Computed properties of Hf2NbN (Cmmm)

This crystal was modelled from Hf2ZrN (Cmmm; itself a constructed crystal) by replacing Zr by Nb.

Structure relaxed by r2SCAN in our DFT code. Relaxed separately: the hybrid HSE06 (our DFT code).

Computing times, on virtual CPUs of a shared AMD EPYC server
Method | k-points | One run
r2SCAN (our DFT code) | 8×8×11 | 46 s on 1 CPU
r2SCAN+SOC (our DFT code) | 8×8×11 | 94 s on 1 CPU
OFR2 (VASP) | 8×8×11 | not given
HISS (our DFT code) | 7×7×9 | 41 s on 4 CPUs
HSE06 (our DFT code) | 7×7×9 | 34 s on 4 CPUs
PBEsol+DMFT (w2dynamics) | 12×10×10 | not given
One run is the wall time to compute the 4-atom cell from scratch, at fixed geometry with those k-points, plus any analysis of its bands, orbitals and charges, which differs between methods. DMFT's k-points and times are for primitive cells, which can have fewer atoms, and one run covers its bands and all the iterations of its loop.

The plasma energy is the unscreened one, from the bands' slopes on the Fermi surface, which was sampled on a fine grid of its own, and not on the k-mesh. It is not the plasmon's energy, which is shifted by transitions between bands. Among metals that have been measured, Drude fits to optical data mostly come within 10% of such values for simple and noble metals. They are up to about 40% lower for transition metals and their compounds, and lower still for strongly correlated ones. The mean over directions is a root mean square. Spin-orbit coupling can matter with Hf: in tests on metals with 5d elements, it lowered the plasma energy by 5% typically and 17% at most. The product ρλ of resistivity and mean free path follows from the Fermi surface alone, which was sampled on a fine grid of its own, and not on the k-mesh. It assumes one mean free path λ for all electrons, and gives neither ρ nor λ by itself. The smaller it is, the less resistivity a thin film's or wire's surfaces add. As a guide to real films it is rough: among metals that have been measured, fits to resistivity against thickness match it for some, and are larger for most, at times tenfold. The mean over directions is a harmonic one. Spin-orbit coupling can matter with Hf: in tests on W and Pt, it raised ρλ by 10 to 25%. HSE06 tends to make a metal's bands too wide and its moments too large, so a GGA is often nearer to measurement.

{"space_group": "Cmmm (No. 65)", "abc_angstrom": [4.741, 8.969, 3.088], "angles": [90, 90, 90], "sites": [["N", "2d", 0, 0, 0.5], ["Nb", "2c", 0, 0.5, 0.5], ["Hf", "4i", 0, 0.1655, 0]]}

Method | Formation energy (eV/atom) | Volume per atom (Å³) | Drude plasma energy (mean over directions), in eV | Resistivity times mean free path, ρλ (mean over directions), in 10⁻¹⁶ Ω m²
r2SCAN | −0.864 | 16.41 | 3.91 | 15.8
HSE06 | −0.813 | 16.39 | n/a | n/a

It has no band gap in r2SCAN, and the states at the Fermi level are mainly Hf d and Nb d. It has none in HISS or HSE06 either. Dynamical mean-field theory (PBEsol+DMFT in w2dynamics; U = 3.1 eV and J = 0.48 eV on Nb d; a static U of 6 eV on N p) describes the paramagnet at 600 K. Such results depend on U and J, and some true Mott insulators stay metals. The paramagnet is a Fermi liquid. It has a mass enhancement of 1.1 and no large unscreened d moment.

At 0 K, PBEsol in our DFT code finds an imaginary vibration in a supercell of 144 atoms, which may only come from too few k-points, though HSE06 finds no imaginary vibration at the zone centre.